Relaxed structures from a DFT study of these cases:
- I in place of one Si atom 0.6 Å below the Ni-terminated δ-Ni2Si(100) surface; axes b < a < c
- I in place of one Si atom 3.1 Å below the Ni-terminated δ-Ni2Si(100) surface; axes b < a < c
- I in place of one Si atom 3.5 Å below the Ni-terminated δ-Ni2Si(100) surface; axes b < a < c

They can include metastable forms, forms that only their symmetry keeps from distorting, and reference structures, such as a clean host or a free molecule. Many lattices were held, and may come from another functional. Learned potentials proposed many of the starting structures, and made any amorphous part.

A slab (1 I, 40 Ni and 19 Si atoms), relaxed in rev-vdW-DF2 with the first 24 atoms held:
60
Lattice="7.9554 0 0 -3.4654 6.5672 0 0 0 25.6" pbc="T T F"
Ni 0.833 1.489 5.5
Ni -0.9 4.773 5.5
Ni 3.056 2.662 6.145
Ni 1.323 5.945 6.145
Si 6.811 0.446 6.372
Si 5.078 3.729 6.372
Si 2.833 0.446 6.732
Si 1.101 3.729 6.732
Ni -0.922 2.662 6.958
Ni -2.655 5.945 6.958
Ni 4.811 1.489 7.603
Ni 3.078 4.773 7.603
Ni 1.412 1.794 8.006
Ni -0.321 5.078 8.006
Ni 7.145 0.622 8.652
Ni 5.412 3.905 8.652
Si 3.39 2.838 8.878
Si 1.657 6.122 8.878
Si -0.588 2.838 9.238
Si -2.321 6.122 9.238
Ni 3.167 0.622 9.464
Ni 1.434 3.905 9.464
Ni 5.39 1.794 10.109
Ni 3.657 5.078 10.109
Ni 0.813 1.479 10.528
Ni -0.913 4.765 10.535
Ni 3.05 2.66 11.142
Ni 1.312 5.94 11.134
Si 6.809 0.445 11.401
Si 5.079 3.73 11.381
Si 2.822 0.435 11.75
Si 1.084 3.728 11.75
Ni -0.92 2.664 12.037
Ni -2.653 5.947 12.037
Ni 4.799 1.469 12.573
Ni 3.054 4.777 12.573
Ni 1.394 1.787 13.007
Ni -0.349 5.064 13.049
Ni 5.403 3.903 13.631
Ni 7.14 0.622 13.674
Si 3.375 2.832 13.866
Si 1.679 6.136 13.926
Ni 3.13 0.589 14.435
Si -0.66 2.797 14.373
Ni 1.385 3.897 14.435
Si -2.397 6.09 14.373
Ni 5.283 1.79 15.031
Ni 3.591 4.997 15.031
Ni 0.946 1.552 15.48
Ni -0.974 4.738 15.669
Ni 3.034 2.655 16.107
Ni 1.247 5.91 16.117
Si 2.734 0.42 16.749
Si 1.021 3.669 16.749
Si 5.014 3.7 16.672
Ni -0.962 2.474 16.764
Ni -2.837 6.026 16.765
Ni 4.713 1.452 17.396
Ni 2.989 4.721 17.397
I 6.776 0.435 18.431

A slab (1 I, 40 Ni and 19 Si atoms), relaxed in rev-vdW-DF2 with the first 24 atoms held:
60
Lattice="7.9554 0 0 -3.4654 6.5672 0 0 0 25.6" pbc="T T F"
Ni 0.833 1.489 5.5
Ni -0.9 4.773 5.5
Ni 3.056 2.662 6.145
Ni 1.323 5.945 6.145
Si 6.811 0.446 6.372
Si 5.078 3.729 6.372
Si 2.833 0.446 6.732
Si 1.101 3.729 6.732
Ni -0.922 2.662 6.958
Ni -2.655 5.945 6.958
Ni 4.811 1.489 7.603
Ni 3.078 4.773 7.603
Ni 1.412 1.794 8.006
Ni -0.321 5.078 8.006
Ni 7.145 0.622 8.652
Ni 5.412 3.905 8.652
Si 3.39 2.838 8.878
Si 1.657 6.122 8.878
Si -0.588 2.838 9.238
Si -2.321 6.122 9.238
Ni 3.167 0.622 9.464
Ni 1.434 3.905 9.464
Ni 5.39 1.794 10.109
Ni 3.657 5.078 10.109
Ni 0.843 1.505 10.541
Ni -0.881 4.772 10.542
Ni 3.077 2.671 11.13
Ni 1.343 5.957 11.13
Si 6.812 0.464 11.341
Si 5.095 3.719 11.342
Si 2.839 0.448 11.732
Si 1.109 3.733 11.724
Ni -2.661 5.942 11.928
Ni -0.897 2.675 12.033
Ni 4.77 1.467 12.635
Ni 3.042 4.753 12.63
Ni 1.477 1.89 13.052
Ni -0.205 5.079 13.052
Ni 7.081 0.681 13.57
Ni 5.426 3.819 13.571
Si 3.424 2.864 14.041
Si 1.698 6.136 14.041
Si -0.586 2.839 14.416
I -2.368 6.096 14.518
Ni 3.265 0.674 14.638
Ni 1.412 3.894 14.613
Ni 3.516 5.005 15.144
Ni 5.432 1.817 15.159
Ni 1.018 1.664 15.864
Ni -0.653 4.826 15.865
Ni 3.191 2.724 16.302
Ni 1.449 6.022 16.302
Ni -0.884 2.681 16.875
Si 2.953 0.509 17.009
Si 1.214 3.789 16.965
Ni -2.57 5.991 17.091
Si 6.842 0.462 17.192
Si 5.111 3.746 17.192
Ni 4.894 1.534 17.628
Ni 3.156 4.814 17.627

A slab (1 I, 40 Ni and 19 Si atoms), relaxed in rev-vdW-DF2 with the first 24 atoms held:
60
Lattice="7.9554 0 0 -3.4654 6.5672 0 0 0 25.6" pbc="T T F"
Ni 0.833 1.489 5.5
Ni -0.9 4.773 5.5
Ni 3.056 2.662 6.145
Ni 1.323 5.945 6.145
Si 6.811 0.446 6.372
Si 5.078 3.729 6.372
Si 2.833 0.446 6.732
Si 1.101 3.729 6.732
Ni -0.922 2.662 6.958
Ni -2.655 5.945 6.958
Ni 4.811 1.489 7.603
Ni 3.078 4.773 7.603
Ni 1.412 1.794 8.006
Ni -0.321 5.078 8.006
Ni 7.145 0.622 8.652
Ni 5.412 3.905 8.652
Si 3.39 2.838 8.878
Si 1.657 6.122 8.878
Si -0.588 2.838 9.238
Si -2.321 6.122 9.238
Ni 3.167 0.622 9.464
Ni 1.434 3.905 9.464
Ni 5.39 1.794 10.109
Ni 3.657 5.078 10.109
Ni 0.837 1.485 10.547
Ni -0.878 4.777 10.532
Ni 3.073 2.679 11.132
Ni 1.333 5.966 11.132
Si 5.1 3.73 11.307
Si 6.811 0.444 11.401
Si 1.107 3.741 11.723
Si 2.825 0.463 11.755
Ni -0.898 2.653 12.003
Ni -2.647 5.932 11.972
Ni 4.781 1.471 12.617
Ni 3.037 4.774 12.632
Ni 1.455 1.905 13.05
Ni -0.241 5.07 13.024
Ni 5.38 3.782 13.527
Ni 7.192 0.625 13.637
Si 1.654 6.171 14.017
Si 3.37 2.921 14.055
Si -0.61 2.842 14.333
Ni 3.218 0.758 14.608
Ni 1.355 3.945 14.624
I -2.246 5.925 14.677
Ni 5.421 1.763 15.099
Ni 3.422 5.137 15.171
Ni 1 1.715 15.738
Ni 3.162 2.855 16.332
Ni 1.218 6.036 16.284
Ni -0.968 2.804 16.7
Si 6.667 0.55 16.872
Si 1.125 3.796 16.97
Si 2.824 0.674 17.08
Ni -2.751 6.184 17.149
Si 5.127 3.93 17.499
Ni 4.839 1.669 17.566
Ni 3.049 4.927 17.615
Ni -0.661 5.019 17.661

A slab (1 I, 40 Ni and 19 Si atoms), relaxed in rev-vdW-DF2 with the first 24 atoms held:
60
Lattice="7.9554 0 0 -3.4654 6.5672 0 0 0 25.6" pbc="T T F"
Ni 0.833 1.489 5.5
Ni -0.9 4.773 5.5
Ni 3.056 2.662 6.145
Ni 1.323 5.945 6.145
Si 6.811 0.446 6.372
Si 5.078 3.729 6.372
Si 2.833 0.446 6.732
Si 1.101 3.729 6.732
Ni -0.922 2.662 6.958
Ni -2.655 5.945 6.958
Ni 4.811 1.489 7.603
Ni 3.078 4.773 7.603
Ni 1.412 1.794 8.006
Ni -0.321 5.078 8.006
Ni 7.145 0.622 8.652
Ni 5.412 3.905 8.652
Si 3.39 2.838 8.878
Si 1.657 6.122 8.878
Si -0.588 2.838 9.238
Si -2.321 6.122 9.238
Ni 3.167 0.622 9.464
Ni 1.434 3.905 9.464
Ni 5.39 1.794 10.109
Ni 3.657 5.078 10.109
Ni 0.817 1.48 10.514
Ni -0.88 4.783 10.52
Ni 1.338 5.953 11.109
Ni 3.05 2.658 11.161
Si 5.086 3.733 11.333
Si 6.808 0.444 11.463
Si 2.887 0.439 11.79
Si 1.128 3.775 11.79
Ni -0.892 2.682 11.991
Ni -2.621 5.958 11.991
Ni 4.854 1.469 12.584
Ni 3.088 4.817 12.584
Ni 1.342 1.757 12.962
Ni -0.325 5.074 13.035
Ni 5.495 3.948 13.523
Ni 7.138 0.618 13.727
Si 3.41 2.847 13.762
Ni 3.07 0.661 14.393
Si -0.635 2.825 14.357
Ni 1.413 3.8 14.393
Si -2.358 6.088 14.357
I 1.734 6.16 15.005
Ni 5.253 2.117 15.069
Ni 3.847 4.781 15.069
Ni 0.93 1.539 15.473
Ni -0.958 4.741 15.732
Ni 3.01 2.637 16.046
Ni -0.94 2.329 16.835
Ni -2.94 6.118 16.835
Si 2.634 0.533 16.872
Si 1.061 3.515 16.872
Si 5.117 3.749 16.851
Ni 4.652 1.62 17.52
Ni 3.097 4.568 17.519
Ni 0.856 5.699 17.47
Si 6.41 0.234 17.782
